Relaxed structures from a DFT study of gaseous BCl2; name: boron dichloride

They can include metastable forms and fragments. An ion may have rearranged or come apart. Learned potentials proposed many of the starting structures.

The cation of BCl2 (1 B and 2 Cl atoms, charge +1, singlet), relaxed in ωB97X-D3(BJ):
3
pbc="F F F"
B 0 0 0
Cl -1.389 0.29 0.764
Cl 1.389 -0.29 -0.764

The anion of BCl2 (1 B and 2 Cl atoms, charge -1, singlet), relaxed in ωB97X-D3(BJ):
3
pbc="F F F"
B 0.341 0.64 0.303
Cl -1.421 -0.005 0.59
Cl 1.08 -0.636 -0.893
